Relaxed structures: R-3c LaAlO3(01-12) on Pnma Na2S5(001)

4 cells of LaAlO3(01-12) on 1 of Na2S5(001), with [2-201] along [100]; the film is strained by +0.2% and −4.8% in the plane and +2.1% along its normal. The learned potential PET-MAD placed the film on the substrate, for up to three pairs of terminations. DFT then relaxed up to 6 Å on each side of the interface, with the rest of the substrate held and the rest of the film rigid, and the same atoms of each slab alone.

The interface (Al40La40Na28O120S70), relaxed in r2SCAN+rVV10:
298
Lattice="7.5733 0 0 0 14.3853 0 0 0 56" pbc="T T F"
S 6.411 3.549 6.741
S 7.312 5.215 7.553
S 7.105 1.834 7.668
Na 4.042 0.124 8.895
S 6.215 5.837 9.173
S 6.107 1.645 9.481
Na 4.272 3.897 9.558
S 4.963 10.632 9.581
Na 0.413 3.736 10
S 2.199 1.521 10.28
S 2.305 5.784 10.379
S 4.233 8.956 10.494
S 4.091 12.281 10.527
Na 7.554 7.168 11.256
Na 7.541 0.08 11.368
S 3.457 1.924 11.88
S 3.477 5.304 11.981
S 5.286 12.89 12.097
S 5.333 8.654 12.216
S 6.526 3.622 12.548
Na 7.158 10.78 12.482
S 2.708 3.581 12.867
Na 3.413 10.73 12.913
S 1.521 8.677 13.158
S 1.525 12.882 13.151
S 7.273 1.931 13.506
S 7.269 5.306 13.491
Na 3.787 0 14.134
Na 3.787 7.193 14.134
S 0.311 9.109 14.776
S 0.311 12.469 14.776
S 6.034 1.467 15.084
S 6.034 5.726 15.084
Na 4.182 3.596 15.311
S 4.867 10.789 15.429
S 1.08 10.789 15.708
Na 0.395 3.596 15.826
S 2.247 1.467 16.053
S 2.247 5.726 16.053
S 4.098 9.109 16.361
S 4.098 12.469 16.361
Na 0 0 17.003
Na 0 7.193 17.003
S 3.475 1.916 17.646
S 3.475 5.276 17.646
S 5.326 8.66 17.953
S 5.326 12.918 17.953
Na 7.179 10.789 18.18
S 6.493 3.596 18.299
S 2.707 3.596 18.578
Na 3.392 10.789 18.696
S 1.539 8.66 18.923
S 1.539 12.918 18.923
S 7.262 1.916 19.231
S 7.262 5.276 19.231
Na 3.787 0 19.873
Na 3.787 7.193 19.873
S 0.311 9.109 20.516
S 0.311 12.469 20.516
S 6.034 1.467 20.823
S 6.034 5.726 20.823
Na 4.182 3.596 21.05
S 4.867 10.789 21.168
S 1.08 10.789 21.448
Na 0.395 3.596 21.566
S 2.247 1.467 21.793
S 2.247 5.726 21.793
S 4.098 9.109 22.101
S 4.098 12.469 22.101
Na 0 0 22.743
Na 0 7.193 22.743
S 3.5 1.951 23.363
S 3.488 5.317 23.39
S 5.407 12.867 23.655
S 5.228 8.653 23.76
S 6.494 3.695 23.988
Na 7.183 10.814 24.056
S 2.745 3.62 24.337
Na 3.347 10.833 24.465
S 7.294 2.016 24.912
S 1.356 8.869 24.857
S 1.552 12.979 24.883
S 7.221 5.378 25.016
Na 4.223 0.092 25.43
Na 3.375 7.206 25.491
S 5.788 6.142 26.253
S 0.335 12.628 26.525
S 0.204 9.213 26.554
S 6.27 1.688 26.668
Na 4.476 3.889 26.859
Na 1.005 3.351 26.991
S 0.979 10.907 27.498
S 2.844 0.697 27.565
S 2.397 5.713 27.739
S 0.57 5.608 28.749
S 3.801 2.014 28.847
S 2.156 3.067 29.557
O 1.208 1.869 30.125
O 5.013 5.213 30.134
O 0.969 8.788 30.158
O 4.723 12.43 30.242
La 6.47 3.632 30.342
La 2.579 7.224 30.266
La 2.977 14.005 30.323
La 6.515 10.902 30.425
Na 6.615 7.161 30.475
O 4.595 7.256 31.799
Al 4.655 5.399 31.933
O 0.784 10.863 31.889
O 4.574 -0.001 32.036
O 6.561 1.749 32.03
Al 0.953 1.769 32.049
Al 0.919 9.023 31.971
O 6.525 8.993 31.99
O 1.05 14.31 31.979
O 0.776 3.597 32.057
O 2.76 5.412 32.059
Al 4.72 12.555 32.118
O 4.78 3.55 32.197
O 6.635 5.421 32.199
O 0.95 7.155 32.2
O 2.821 9.011 32.233
O 4.804 10.732 32.24
O 2.783 12.51 32.226
O 6.625 12.589 32.211
O 2.842 1.791 32.278
Al 4.699 1.756 32.294
Al 0.928 5.35 32.285
Al 4.673 8.954 32.303
Al 0.917 12.573 32.331
O 0.856 1.801 34.012
La 2.837 3.582 33.969
La 6.588 3.581 34.032
O 4.651 5.515 33.987
La 2.779 7.168 34.038
La 6.62 7.153 34.017
O 0.842 9.107 33.996
La 2.818 10.761 34.02
La 6.603 14.378 34.02
O 4.785 1.684 34.104
O 0.983 5.288 34.101
O 4.768 8.835 34.094
La 6.578 10.761 34.098
O 0.933 12.503 34.114
O 4.699 12.661 34.053
La 2.812 14.375 34.066
O 2.814 1.66 35.938
O 4.57 3.59 35.855
O 6.599 5.261 35.927
O 0.784 7.183 35.857
O 2.808 8.848 35.934
O 4.569 10.765 35.863
O 0.776 14.37 35.899
Al 0.922 1.783 35.979
Al 4.712 1.791 36.001
O 6.606 1.901 36.038
Al 0.927 5.377 35.997
Al 4.705 5.386 35.966
O 2.819 5.498 36.038
Al 0.922 8.979 35.977
Al 4.703 8.965 36.002
O 6.606 9.094 36.038
O 6.598 12.436 35.969
Al 0.919 12.577 36.015
Al 4.712 12.572 35.985
O 2.819 12.69 36.038
O 1.054 3.582 36.084
O 4.841 7.178 36.084
O 1.054 10.775 36.084
O 4.841 14.371 36.084
O 0.979 1.702 37.914
O 4.665 1.871 37.915
La 2.809 3.588 37.903
La 6.619 3.584 37.926
O 4.766 5.298 37.914
O 0.878 5.467 37.915
La 2.832 7.18 37.926
La 6.596 7.184 37.903
O 0.979 8.895 37.914
O 4.665 9.063 37.915
La 2.809 10.78 37.903
La 6.619 10.776 37.926
O 4.766 12.491 37.914
O 0.878 12.66 37.915
La 2.832 14.373 37.926
La 6.596 14.377 37.903
O 0.798 3.586 39.746
O 4.585 7.183 39.746
O 0.798 10.779 39.746
O 4.585 14.375 39.746
O 6.61 1.668 39.79
Al 0.932 1.789 39.844
Al 4.718 1.789 39.844
O 2.824 5.265 39.79
Al 0.932 5.386 39.844
Al 4.718 5.386 39.844
O 6.61 8.861 39.79
Al 0.932 8.982 39.844
Al 4.718 8.982 39.844
O 2.824 12.457 39.79
Al 0.932 12.578 39.844
Al 4.718 12.578 39.844
O 2.826 1.908 39.897
O 4.848 3.589 39.943
O 6.613 5.505 39.897
O 1.061 7.185 39.943
O 2.826 9.101 39.897
O 4.848 10.781 39.943
O 6.613 12.697 39.897
O 1.061 14.378 39.943
O 4.773 1.709 41.773
O 0.885 1.878 41.773
La 2.839 3.591 41.784
La 6.603 3.594 41.761
O 0.987 5.305 41.773
O 4.672 5.474 41.773
La 2.817 7.191 41.761
La 6.626 7.187 41.784
O 4.773 8.902 41.773
O 0.885 9.07 41.773
La 2.839 10.783 41.784
La 6.603 10.787 41.761
O 0.987 12.498 41.773
O 4.672 12.667 41.773
La 2.817 14.383 41.761
La 6.626 14.38 41.784
O 2.831 1.675 43.649
O 4.592 3.593 43.604
O 6.618 5.272 43.649
O 0.805 7.189 43.604
O 2.831 8.868 43.649
O 4.592 10.786 43.604
O 6.618 12.464 43.649
O 0.805 14.382 43.604
Al 0.939 1.796 43.702
Al 4.726 1.796 43.703
Al 0.939 5.393 43.703
Al 4.726 5.392 43.702
Al 0.939 8.989 43.702
Al 4.726 8.989 43.703
Al 0.939 12.585 43.703
Al 4.726 12.585 43.702
O 4.855 -0.001 43.801
O 6.62 1.915 43.756
O 1.069 3.596 43.801
O 2.834 5.511 43.756
O 4.855 7.192 43.801
O 6.62 9.108 43.756
O 1.069 10.788 43.801
O 2.834 12.704 43.756
La 2.852 0.002 45.608
O 4.67 1.907 45.574
La 6.638 3.599 45.608
O 0.884 5.503 45.574
La 2.852 7.195 45.608
O 4.67 9.1 45.574
La 6.638 10.791 45.608
O 0.884 12.696 45.574
La 6.602 0.013 45.688
O 0.997 1.694 45.668
La 2.816 3.61 45.688
O 4.784 5.29 45.668
La 6.602 7.206 45.688
O 0.997 8.887 45.668
La 2.816 10.802 45.688
O 4.784 12.483 45.668
Al 4.718 1.822 47.362
Al 0.932 5.418 47.362
Al 4.718 9.014 47.362
Al 0.932 12.611 47.362
O 4.644 0.033 47.478
O 6.588 1.79 47.47
O 0.857 3.629 47.478
O 2.801 5.386 47.47
O 4.644 7.226 47.478
O 6.588 8.982 47.47
O 0.857 10.822 47.478
O 2.801 12.579 47.47
O 2.886 1.786 47.608
O 6.672 5.382 47.608
O 2.886 8.978 47.608
O 6.672 12.575 47.608
Al 0.986 1.773 47.712
Al 4.773 5.369 47.712
Al 0.986 8.966 47.712
Al 4.773 12.562 47.712
O 4.853 3.543 47.755
O 1.067 7.139 47.755
O 4.853 10.735 47.755
O 1.067 14.332 47.755
La 6.767 3.47 49.257
La 2.98 7.066 49.257
La 6.767 10.662 49.257
La 2.98 14.259 49.257
O 0.739 2.018 49.537
O 4.526 5.614 49.537
O 0.739 9.21 49.537
O 4.526 12.807 49.537
